Relaxed structures from a DFT study of an adlayer of cod on Al/Ir-terminated IrAl(110)

They can include metastable forms and reference structures, such as a clean host or a free molecule. Learned potentials proposed many of the starting structures, and made any amorphous part.

A slab (Al32C24H36Ir32), relaxed in rev-vdW-DF2 with the first 32 atoms held:
124
Lattice="10.4141 0 0 -3.4714 9.8185 0 0 0 25" pbc="T T F"
Ir 0.868 1.227 6
Al 3.471 1.227 6
Ir 6.075 1.227 6
Al 8.678 1.227 6
Al 0 3.682 6
Ir 2.603 3.682 6
Al 5.207 3.682 6
Ir 7.81 3.682 6
Ir -0.868 6.136 6
Al 1.736 6.136 6
Ir 4.339 6.136 6
Al 6.943 6.136 6
Al -1.736 8.591 6
Ir 0.868 8.591 6
Al 3.471 8.591 6
Ir 6.075 8.591 6
Al 0 0 8.126
Ir 2.603 0 8.126
Al 5.207 0 8.126
Ir 7.81 0 8.126
Ir -0.868 2.455 8.126
Al 1.736 2.455 8.126
Ir 4.339 2.455 8.126
Al 6.943 2.455 8.126
Al -1.736 4.909 8.126
Ir 0.868 4.909 8.126
Al 3.471 4.909 8.126
Ir 6.075 4.909 8.126
Ir -2.603 7.364 8.126
Al 0 7.364 8.126
Ir 2.603 7.364 8.126
Al 5.207 7.364 8.126
Ir 6.076 1.23 10.189
Ir 2.601 3.679 10.19
Ir -0.877 6.139 10.19
Al 1.738 6.149 10.232
Ir 4.389 6.098 10.221
Ir 0.816 8.629 10.221
Al 3.468 8.58 10.231
Ir 6.084 8.588 10.19
Ir 0.869 1.23 10.277
Al 3.465 1.231 10.287
Al 8.686 1.227 10.294
Al -0.008 3.679 10.292
Al 5.212 3.678 10.287
Ir 7.808 3.678 10.278
Al 6.942 6.129 10.304
Al -1.736 8.599 10.303
Ir 2.605 7.366 12.232
Ir 4.34 2.456 12.279
Ir 0.888 4.953 12.253
Ir -2.603 7.364 12.296
Ir 4.314 9.774 12.254
Al 6.919 2.408 12.411
Al 1.764 2.498 12.417
Al 3.448 4.925 12.401
Al -1.708 4.953 12.405
Al 0.013 7.345 12.432
Al 5.196 7.386 12.428
Al 1.756 9.8 12.405
Al 6.91 9.774 12.415
Ir 2.616 0.015 12.521
Ir -0.861 2.453 12.527
Ir 6.056 4.896 12.527
C 5.11 5.344 14.511
C 0.083 9.416 14.506
C -0.149 2.437 14.63
C 8.837 2.524 14.613
C 2.238 0.147 14.685
C 6.411 4.761 14.693
H 5.08 6.433 14.696
H 0.138 8.334 14.698
H 0.512 4.514 14.803
H 2.96 5.043 14.763
H 0.215 1.45 14.909
H 4.785 1.353 14.867
H 8.45 3.514 14.851
H 7.474 6.583 14.886
H 2.242 1.191 15.03
H 3.956 3.595 15.042
H 6.377 3.723 15.042
H -2.135 8.079 15.012
H 2.2 9.628 14.954
H 8.424 0.442 15.061
H 6.992 1.47 15.06
C 4.712 0.301 15.201
C 3.919 4.69 15.187
C 8.056 1.447 15.337
H 1.697 3.317 15.341
C 0.619 3.546 15.332
C 7.382 5.644 15.448
H -3.251 9.399 15.357
H 8.401 5.229 15.499
C -2.197 9.083 15.45
C 4.495 0.267 16.738
C 3.905 5.047 16.696
C 0.108 3.696 16.792
H -0.908 4.12 16.763
H 3.971 6.148 16.784
H 6.09 6.757 16.778
C 8.144 1.683 16.87
C 6.852 5.964 16.878
H 3.687 0.977 16.982
C -1.824 9.031 16.959
H 7.767 2.701 17.061
H 2.922 4.763 17.104
H 5.406 0.638 17.234
C 0.67 8.711 17.223
H 1.76 0.248 17.316
H 0.741 4.428 17.322
C -0.584 8.24 17.282
H 7.434 0.997 17.358
C 9.494 1.502 17.511
C 0.09 2.385 17.521
C 4.986 4.383 17.507
H 7.674 6.386 17.473
H 1.5 8.035 17.457
H -2.68 8.61 17.508
C 6.26 4.789 17.602
H -0.727 7.193 17.573
H 9.649 0.551 18.032
H 1.011 2.112 18.047
H 4.69 3.482 18.056
H 6.937 4.213 18.242

A slab (Al32C32H48Ir32), relaxed in rev-vdW-DF2 with the first 32 atoms held:
144
Lattice="10.4141 0 0 -3.4714 9.8185 0 0 0 25" pbc="T T F"
Ir 0.868 1.227 6
Al 3.471 1.227 6
Ir 6.075 1.227 6
Al 8.678 1.227 6
Al 0 3.682 6
Ir 2.603 3.682 6
Al 5.207 3.682 6
Ir 7.81 3.682 6
Ir -0.868 6.136 6
Al 1.736 6.136 6
Ir 4.339 6.136 6
Al 6.943 6.136 6
Al -1.736 8.591 6
Ir 0.868 8.591 6
Al 3.471 8.591 6
Ir 6.075 8.591 6
Al 0 0 8.126
Ir 2.603 0 8.126
Al 5.207 0 8.126
Ir 7.81 0 8.126
Ir -0.868 2.455 8.126
Al 1.736 2.455 8.126
Ir 4.339 2.455 8.126
Al 6.943 2.455 8.126
Al -1.736 4.909 8.126
Ir 0.868 4.909 8.126
Al 3.471 4.909 8.126
Ir 6.075 4.909 8.126
Ir -2.603 7.364 8.126
Al 0 7.364 8.126
Ir 2.603 7.364 8.126
Al 5.207 7.364 8.126
Ir 0.904 1.195 10.229
Ir 6.12 1.188 10.232
Ir 2.561 3.698 10.223
Ir 7.776 3.7 10.231
Ir -0.822 6.118 10.231
Ir 4.381 6.109 10.216
Ir 0.828 8.624 10.231
Ir 6.049 8.623 10.229
Al 3.458 1.212 10.262
Al 8.682 1.228 10.286
Al -0.002 3.685 10.288
Al 5.203 3.665 10.273
Al 1.743 6.141 10.259
Al 6.946 6.125 10.279
Al -1.735 8.586 10.279
Al 3.488 8.597 10.274
Ir 4.306 2.392 12.239
Ir 2.633 7.366 12.237
Ir -0.864 2.453 12.275
Ir 7.807 7.343 12.262
Al 0.003 0.009 12.391
Al 6.965 2.417 12.402
Al 1.734 2.45 12.397
Al 3.462 4.902 12.359
Al 8.657 4.897 12.377
Al 5.232 7.334 12.36
Al 0.011 7.368 12.396
Al 1.742 9.807 12.393
Ir 6.009 4.815 12.491
Ir 0.911 4.945 12.522
Ir 4.341 9.801 12.612
Ir -0.85 9.788 12.664
H 4.097 4.415 14.541
C 5.055 4.964 14.488
H 5.91 3.031 14.628
C 6.192 4.088 14.563
C 1.157 4.442 14.632
C 0.521 5.725 14.554
H 3.171 8.395 14.645
C -1.783 9.516 14.626
H 0.875 0.418 14.743
H -0.565 3.215 14.689
H 7.489 7.687 14.748
C 3.568 9.414 14.652
C 2.984 0.269 14.822
H 5.257 0.771 14.821
H -0.558 5.697 14.754
C 4.978 9.566 14.767
H 4.401 6.97 14.892
H 5.576 8.657 14.867
H 2.194 4.484 14.993
H 0.937 7.826 14.992
H 2.663 2.401 15.11
H 7.801 5.397 15.144
H 8.534 1.83 15.196
H 2.283 6.727 15.242
H 0.243 9.347 15.15
H 0.857 2.416 15.295
C 0.34 3.376 15.297
H 8.148 3.681 15.252
C 5.038 6.198 15.349
H -1.246 7.533 15.25
C -2.112 8.202 15.295
C 6.166 0.564 15.397
C 7.371 4.429 15.445
H 6.051 6.613 15.403
C 1.193 6.821 15.353
H 10.021 1.002 15.49
H 6.673 1.532 15.476
C 8.945 0.901 15.602
C 3.106 1.546 15.633
H 4.149 1.84 15.795
H -0.815 4.602 16.599
C -0.078 3.798 16.726
H 1.36 9.316 16.723
C 5.766 0.062 16.805
H 1.309 1.412 16.834
C 4.483 5.919 16.775
H 3.424 6.192 16.788
H -0.343 6.576 16.837
C 0.754 6.7 16.84
C -2.542 8.428 16.77
H 7.097 9.205 16.773
C 2.396 1.375 17.006
C 7.062 4.471 16.986
C 8.63 0.829 17.143
H 7.379 7.51 17.129
H -0.601 2.964 17.207
C 4.605 4.518 17.302
H 7.064 5.526 17.306
H 0.934 7.658 17.337
H 5.506 0.941 17.421
H 7.927 1.646 17.382
C 5.763 3.861 17.406
H 7.883 3.989 17.531
H 4.976 6.618 17.474
C 3.3 9.045 17.543
H 2.645 2.256 17.612
H 3.68 4.037 17.628
H 9.554 1.052 17.699
C 0.974 4.323 17.652
C 1.344 5.609 17.689
C -1.453 8.797 17.744
C 4.587 9.373 17.683
C 2.674 0.146 17.826
H 5.775 2.849 17.823
H 2.94 8.121 18.004
H 5.253 8.71 18.243
H 1.412 3.633 18.377
H 2.081 5.911 18.439
H -1.169 8.015 18.455
H 3.447 0.235 18.596

A slab (Al32C32H48Ir32), relaxed in rev-vdW-DF2 with the first 32 atoms held:
144
Lattice="10.4141 0 0 -3.4714 9.8185 0 0 0 25" pbc="T T F"
Ir 0.868 1.227 6
Al 3.471 1.227 6
Ir 6.075 1.227 6
Al 8.678 1.227 6
Al 0 3.682 6
Ir 2.603 3.682 6
Al 5.207 3.682 6
Ir 7.81 3.682 6
Ir -0.868 6.136 6
Al 1.736 6.136 6
Ir 4.339 6.136 6
Al 6.943 6.136 6
Al -1.736 8.591 6
Ir 0.868 8.591 6
Al 3.471 8.591 6
Ir 6.075 8.591 6
Al 0 0 8.126
Ir 2.603 0 8.126
Al 5.207 0 8.126
Ir 7.81 0 8.126
Ir -0.868 2.455 8.126
Al 1.736 2.455 8.126
Ir 4.339 2.455 8.126
Al 6.943 2.455 8.126
Al -1.736 4.909 8.126
Ir 0.868 4.909 8.126
Al 3.471 4.909 8.126
Ir 6.075 4.909 8.126
Ir -2.603 7.364 8.126
Al 0 7.364 8.126
Ir 2.603 7.364 8.126
Al 5.207 7.364 8.126
Ir 0.907 1.198 10.221
Ir 6.115 1.191 10.227
Ir 2.554 3.702 10.231
Ir 7.785 3.705 10.21
Ir -0.812 6.122 10.233
Ir 4.369 6.107 10.218
Ir 0.827 8.624 10.241
Ir 6.041 8.619 10.225
Al 3.464 1.216 10.28
Al 8.685 1.231 10.278
Al 0.006 3.697 10.277
Al 5.198 3.665 10.26
Al 1.741 6.143 10.295
Al 6.947 6.139 10.267
Al -1.73 8.591 10.274
Al 3.475 8.591 10.295
Ir 4.33 2.422 12.252
Ir -0.833 2.476 12.254
Ir -2.593 7.363 12.252
Ir 2.625 7.367 12.286
Al 0.03 0.001 12.374
Al 1.745 2.455 12.398
Al 6.948 2.458 12.354
Al 3.457 4.903 12.37
Ir 6.067 4.87 12.418
Al 8.678 4.902 12.354
Al 0.016 7.368 12.434
Al 5.21 7.374 12.37
Al 1.76 9.792 12.413
Ir 7.868 0.058 12.533
Ir 0.869 4.913 12.648
Ir -0.842 9.802 12.663
C 5.374 5.34 14.415
C 6.506 4.481 14.537
C 7.452 0.876 14.55
H 7.786 1.922 14.64
H 5.611 6.377 14.648
C -1.794 9.673 14.639
H 0.905 0.631 14.736
H 5.343 1.065 14.678
H 3.264 5.471 14.687
C 0.459 5.684 14.693
H 7.997 5.973 14.732
C 5.027 9.73 14.68
H 9.494 0.337 14.835
C 3 0.364 14.8
H 6.26 3.457 14.847
C 0.913 4.327 14.78
H -0.617 5.811 14.802
H -0.876 3.09 14.895
H 3.946 3.843 14.853
H 2.512 2.436 14.958
H 3.987 7.878 15.012
H 7.39 7.936 14.973
H 1.941 4.247 15.126
C 4.119 4.901 15.088
H 0.892 7.758 15.135
H 0.242 9.449 15.184
C 6.159 0.608 15.257
C 7.643 5.096 15.298
H 2.488 9.345 15.264
H 0.577 2.301 15.408
H 8.467 4.392 15.378
H 2.251 6.701 15.442
H -1.338 7.736 15.439
H 5.693 7.879 15.437
C -2.171 8.451 15.434
C 3.124 1.697 15.49
H 4.144 2.085 15.459
C 0.06 3.266 15.451
C 1.158 6.757 15.506
C 4.779 8.475 15.491
H 6.537 6.466 16.525
H 5.777 2.247 16.61
C 4.147 5.136 16.614
C 6.122 1.208 16.682
C 7.196 5.602 16.693
H 0.363 0.015 16.802
H 4.276 6.215 16.777
H 1.532 1.76 16.94
C -0.268 3.615 16.937
H -1.112 4.314 16.944
C -2.512 8.908 16.883
C 2.624 1.649 16.963
H 3.145 4.898 16.982
H -0.418 6.635 16.966
C 0.685 6.658 16.983
C 4.427 8.651 17.01
H 3.348 8.451 17.137
H 8.076 5.982 17.238
H 5.343 0.673 17.251
H -0.634 2.692 17.414
H 7.249 8.165 17.36
C 7.397 1.213 17.475
H 3.013 2.54 17.475
C 5.141 4.395 17.468
C 6.461 4.615 17.539
H 0.957 7.601 17.481
C 8.204 0.16 17.627
H 4.949 7.866 17.579
C 2.906 0.428 17.791
C 0.798 4.228 17.806
C 1.183 5.514 17.827
C -1.324 9.141 17.772
H 7.654 2.147 17.979
H 4.723 3.637 18.141
H 9.101 0.255 18.245
H 7.05 4.035 18.255
H 3.739 0.468 18.5
H 1.279 3.561 18.528
H -1.066 8.328 18.456
H 1.947 5.784 18.565

A slab (Al32C32H48Ir32), relaxed in rev-vdW-DF2 with the first 32 atoms held:
144
Lattice="10.4141 0 0 -3.4714 9.8185 0 0 0 25" pbc="T T F"
Ir 0.868 1.227 6
Al 3.471 1.227 6
Ir 6.075 1.227 6
Al 8.678 1.227 6
Al 0 3.682 6
Ir 2.603 3.682 6
Al 5.207 3.682 6
Ir 7.81 3.682 6
Ir -0.868 6.136 6
Al 1.736 6.136 6
Ir 4.339 6.136 6
Al 6.943 6.136 6
Al -1.736 8.591 6
Ir 0.868 8.591 6
Al 3.471 8.591 6
Ir 6.075 8.591 6
Al 0 0 8.126
Ir 2.603 0 8.126
Al 5.207 0 8.126
Ir 7.81 0 8.126
Ir -0.868 2.455 8.126
Al 1.736 2.455 8.126
Ir 4.339 2.455 8.126
Al 6.943 2.455 8.126
Al -1.736 4.909 8.126
Ir 0.868 4.909 8.126
Al 3.471 4.909 8.126
Ir 6.075 4.909 8.126
Ir -2.603 7.364 8.126
Al 0 7.364 8.126
Ir 2.603 7.364 8.126
Al 5.207 7.364 8.126
Ir 6.079 1.228 10.183
Ir 2.608 3.683 10.183
Ir -0.863 6.137 10.183
Ir 6.079 8.592 10.183
Ir 0.87 1.222 10.269
Al 3.469 1.218 10.277
Al 8.688 1.231 10.271
Al -0.002 3.673 10.277
Al 5.217 3.686 10.271
Ir 7.813 3.677 10.269
Al 1.746 6.14 10.271
Ir 4.342 6.132 10.269
Al 6.94 6.128 10.277
Al -1.726 8.595 10.271
Ir 0.87 8.586 10.269
Al 3.469 8.582 10.277
Ir 7.817 0.012 12.262
Ir 4.346 2.466 12.262
Ir 0.874 4.921 12.262
Ir -2.597 7.376 12.262
Al 5.25 0.044 12.364
Al 6.926 2.419 12.406
Al 1.778 2.498 12.365
Al 3.455 4.873 12.406
Al -1.693 4.953 12.365
Al -0.016 7.328 12.406
Al 5.25 7.408 12.365
Al 6.926 9.782 12.406
Ir -0.835 2.445 12.511
Ir 6.107 4.899 12.511
Ir 2.636 7.354 12.511
Ir -0.835 9.808 12.511
C 1.837 0.37 14.53
C 8.779 2.824 14.53
C 5.308 5.28 14.53
C 1.836 7.733 14.53
C 3.208 0.016 14.647
H 4.107 1.93 14.616
C -0.264 2.47 14.647
H 0.635 4.383 14.616
C 6.679 4.926 14.647
H 7.579 6.839 14.616
C 3.207 7.379 14.647
H 4.106 9.293 14.616
H 1.668 1.432 14.681
H 8.611 3.886 14.681
H 5.14 6.341 14.681
H 1.668 8.795 14.681
H -0.147 1.466 15.037
H 6.806 1.935 14.969
H 6.796 3.921 15.037
H 3.336 4.39 14.971
H 3.324 6.375 15.037
H -0.136 6.845 14.969
H -0.146 8.831 15.037
H 6.808 9.299 14.971
H 5.153 0.727 15.342
H 8.217 0.926 15.268
C 4.102 1.05 15.287
C 7.847 1.951 15.342
H 1.68 3.181 15.344
H 4.748 3.381 15.269
C 0.629 3.504 15.288
C 4.377 4.406 15.343
H -1.79 5.636 15.342
H 1.275 5.835 15.268
C 7.573 5.959 15.287
C 0.904 6.86 15.342
H 5.152 8.09 15.344
H -2.195 8.291 15.269
C 4.1 8.413 15.288
C -2.565 9.316 15.343
H 2.72 2.138 16.544
H -0.754 4.591 16.544
H 6.191 7.047 16.544
H 2.717 9.5 16.544
C 3.602 1.495 16.694
C 0.129 3.948 16.694
C 7.073 6.404 16.694
C 3.6 8.858 16.694
H 0.687 1.049 16.796
C 7.82 2.425 16.815
H 7.627 3.502 16.796
C 4.351 4.881 16.815
H 4.158 5.958 16.796
C 0.878 7.334 16.814
H 0.685 8.411 16.796
C -2.592 9.79 16.815
H 4.382 2.13 17.143
H 0.907 4.584 17.144
H 7.853 7.039 17.143
H 4.379 9.493 17.144
H 6.936 1.982 17.302
H 3.467 4.438 17.303
H -0.007 6.891 17.302
H 6.938 9.348 17.303
C 3.242 0.4 17.655
C 9.022 2.178 17.68
C -0.232 2.853 17.656
C 5.553 4.634 17.681
C 6.713 5.309 17.655
C 2.079 7.087 17.68
C 3.239 7.763 17.656
C -1.39 9.543 17.681
H 4.017 0.108 18.374
H 8.928 1.377 18.422
H 0.542 2.562 18.375
H 5.459 3.833 18.423
H 7.488 5.017 18.374
H 1.985 6.286 18.422
H 4.013 7.471 18.375
H -1.483 8.742 18.423

A slab (Al32C32H48Ir32), relaxed in rev-vdW-DF2 with the first 32 atoms held:
144
Lattice="10.4141 0 0 -3.4714 9.8185 0 0 0 25" pbc="T T F"
Ir 0.868 1.227 6
Al 3.471 1.227 6
Ir 6.075 1.227 6
Al 8.678 1.227 6
Al 0 3.682 6
Ir 2.603 3.682 6
Al 5.207 3.682 6
Ir 7.81 3.682 6
Ir -0.868 6.136 6
Al 1.736 6.136 6
Ir 4.339 6.136 6
Al 6.943 6.136 6
Al -1.736 8.591 6
Ir 0.868 8.591 6
Al 3.471 8.591 6
Ir 6.075 8.591 6
Al 0 0 8.126
Ir 2.603 0 8.126
Al 5.207 0 8.126
Ir 7.81 0 8.126
Ir -0.868 2.455 8.126
Al 1.736 2.455 8.126
Ir 4.339 2.455 8.126
Al 6.943 2.455 8.126
Al -1.736 4.909 8.126
Ir 0.868 4.909 8.126
Al 3.471 4.909 8.126
Ir 6.075 4.909 8.126
Ir -2.603 7.364 8.126
Al 0 7.364 8.126
Ir 2.603 7.364 8.126
Al 5.207 7.364 8.126
Ir 6.1 1.189 10.215
Ir 2.556 3.708 10.225
Ir 7.773 3.712 10.216
Ir -0.829 6.13 10.214
Ir 4.376 6.11 10.241
Ir 0.827 8.632 10.24
Ir 6.039 8.618 10.231
Ir 0.903 1.193 10.25
Al 3.458 1.221 10.275
Al 8.673 1.222 10.253
Al 0.002 3.703 10.25
Al 5.198 3.679 10.275
Al 6.937 6.143 10.287
Al 1.741 6.151 10.276
Al -1.735 8.594 10.3
Al 3.479 8.591 10.277
Ir 4.319 2.422 12.25
Ir -0.884 2.503 12.216
Al 6.904 2.438 12.324
Al 8.661 4.944 12.346
Ir 7.804 7.346 12.283
Ir 2.615 7.4 12.263
Al 5.206 0.01 12.43
Al 1.753 2.465 12.377
Al 3.452 4.914 12.376
Al 5.216 7.349 12.434
Al -0.018 7.374 12.374
Al 6.948 9.776 12.389
Ir 7.848 0.037 12.547
Ir 6.04 4.846 12.518
Ir 0.868 4.923 12.551
Ir 2.571 0.02 12.689
H 9.054 2.424 14.303
C 8.826 0.313 14.503
C 6.676 4.142 14.547
H 6.676 3.044 14.641
C 0.761 4.271 14.644
C 5.375 4.73 14.618
C 7.405 0.27 14.685
H -0.148 3.697 14.743
H 4.569 3.991 14.675
C 0.62 5.685 14.65
C -0.048 9.715 14.735
H 2.096 2.635 14.843
H -0.382 6.091 14.823
H 1.828 7.441 14.753
C -1.477 9.664 14.818
H 6.958 1.254 14.867
H 0.132 1.6 14.852
H 7.965 5.802 14.885
H -1.969 7.572 14.858
H 0.446 8.746 14.876
H 5.86 9.23 14.856
C 9.46 1.609 14.959
H 2.676 5.97 15.013
H 2.841 4.171 15.134
H 8.739 4.24 15.06
H 4.383 6.553 15.121
H 1.575 0.781 15.193
H 5.141 1.16 15.187
H 3.611 1.957 15.348
C 1.92 3.611 15.322
C 7.822 4.79 15.286
C 1.738 6.472 15.263
C 4.109 1.001 15.521
C 5.171 5.91 15.532
H 3.898 8.116 15.493
C -2.114 8.463 15.492
H 6.071 6.54 15.556
H 7.218 8.593 15.608
H 2.352 8.95 15.597
C 3.43 9.085 15.686
C 9.072 1.941 16.417
H 7.99 2.124 16.446
H -0.848 2.871 16.73
H -0.459 7.865 16.692
C 1.745 3.35 16.829
C 7.686 4.908 16.84
C 1.646 6.695 16.788
H 3.662 5.215 16.907
C 4.73 5.458 16.949
C -1.481 8.205 16.88
C 4.157 0.677 17.04
H 1.236 2.385 16.951
H 1.152 7.655 16.974
H 7.359 5.932 17.061
C 3.728 9.531 17.144
H 2.666 6.865 17.165
H 1.243 9.556 17.154
H 6.756 0.71 17.287
C 9.444 0.807 17.31
H 2.75 3.17 17.252
H 8.69 4.807 17.277
H -2 7.363 17.355
H 4.785 1.453 17.504
C 6.717 4.002 17.535
C 5.409 4.275 17.586
H 4.803 6.329 17.633
C 5.167 9.588 17.57
H 0.058 0.79 17.67
C 1.035 4.344 17.705
C 0.984 5.684 17.683
H 3.184 8.857 17.826
C -1.455 9.354 17.842
C 2.907 0.537 17.872
H 7.098 3.128 18.072
H 4.759 3.618 18.174
H 5.556 8.748 18.158
H 0.502 3.872 18.54
H 0.408 6.142 18.497
H -2.235 9.355 18.609
H 2.772 1.294 18.652
